Relaxed structures: InP/InAs0.5P0.5 on InAs0.25P0.75(001)

Each layer is strained to the substrate's lattice, and an alloy is one quasirandom cell.

A superlattice of the two layers (As14In48P34), relaxed in r2SCAN:
96
Lattice="8.3934 0 0 0 8.3934 0 0 0 35.6086" pbc="T T T"
In 4.187 8.36 0.744
In 0 4.2 0.784
In 4.197 4.229 0.757
In 0.009 8.39 0.771
P 2.106 4.202 2.225
P 6.287 4.203 2.223
P 2.106 8.387 2.223
P 6.288 8.387 2.205
In 2.106 2.098 3.669
In 6.287 2.094 3.663
In 2.099 6.295 3.683
In 6.294 6.299 3.677
P 4.198 2.097 5.129
P 8.392 2.097 5.114
P 4.198 6.296 5.132
P 8.392 6.296 5.129
In 0 0.003 6.577
In 4.197 0.001 6.582
In 4.198 4.196 6.58
In 8.392 4.193 6.575
P 2.097 0.001 8.032
P 6.296 0.001 8.032
P 2.097 4.196 8.032
P 6.296 4.196 8.032
In 2.098 2.097 9.486
In 6.295 2.098 9.484
In 2.098 6.296 9.485
In 6.295 6.295 9.483
P 4.198 2.097 10.938
P 8.392 2.097 10.938
P 4.198 6.296 10.94
P 8.392 6.297 10.938
In 4.201 0.002 12.396
In 8.389 0 12.393
In 0 4.196 12.386
In 4.197 4.195 12.389
P 2.097 0.003 13.842
P 2.097 4.194 13.839
P 6.297 4.194 13.841
P 6.297 0.003 13.859
In 2.088 2.099 15.298
In 6.305 2.108 15.311
In 2.099 6.294 15.285
In 6.295 6.286 15.299
P 4.19 2.108 16.747
P 0.006 6.286 16.747
P 4.19 6.286 16.747
P 0.006 2.107 16.775
In 4.193 0.002 18.182
In 0.038 4.211 18.236
In 4.16 4.196 18.216
In 0.002 8.379 18.203
P 2.107 4.208 19.725
As 6.287 4.206 19.742
As 2.106 8.385 19.749
As 6.286 8.383 19.746
In 2.1 2.152 21.225
In 6.294 2.099 21.28
In 2.137 6.243 21.261
In 6.252 6.293 21.315
As 0.019 2.116 22.807
As 4.179 2.114 22.808
As 0.015 6.278 22.8
P 4.177 6.277 22.791
In 4.194 4.246 24.33
In 4.148 8.342 24.281
In 0.05 8.391 24.334
In 0.001 4.201 24.383
P 2.114 4.212 25.812
P 6.278 4.214 25.811
P 2.117 8.377 25.816
As 6.279 8.378 25.811
In 2.144 2.1 27.245
In 6.248 2.146 27.293
In 6.293 6.249 27.34
In 2.102 6.292 27.292
As 0.016 2.115 28.776
P 4.179 2.116 28.774
P 0.017 6.276 28.769
P 4.181 6.279 28.772
In 4.194 -0.001 30.199
In 0.053 4.246 30.304
In 4.147 4.199 30.254
In 0.002 8.342 30.25
P 2.118 4.218 31.796
As 6.28 4.216 31.776
As 2.116 8.376 31.781
As 6.277 8.373 31.777
In 2.101 2.139 33.264
In 6.295 2.099 33.3
In 2.156 6.259 33.325
In 6.237 6.292 33.361
As 0.011 2.105 34.834
As 4.187 2.104 34.837
As 0.009 6.289 34.83
P 4.186 6.288 34.864
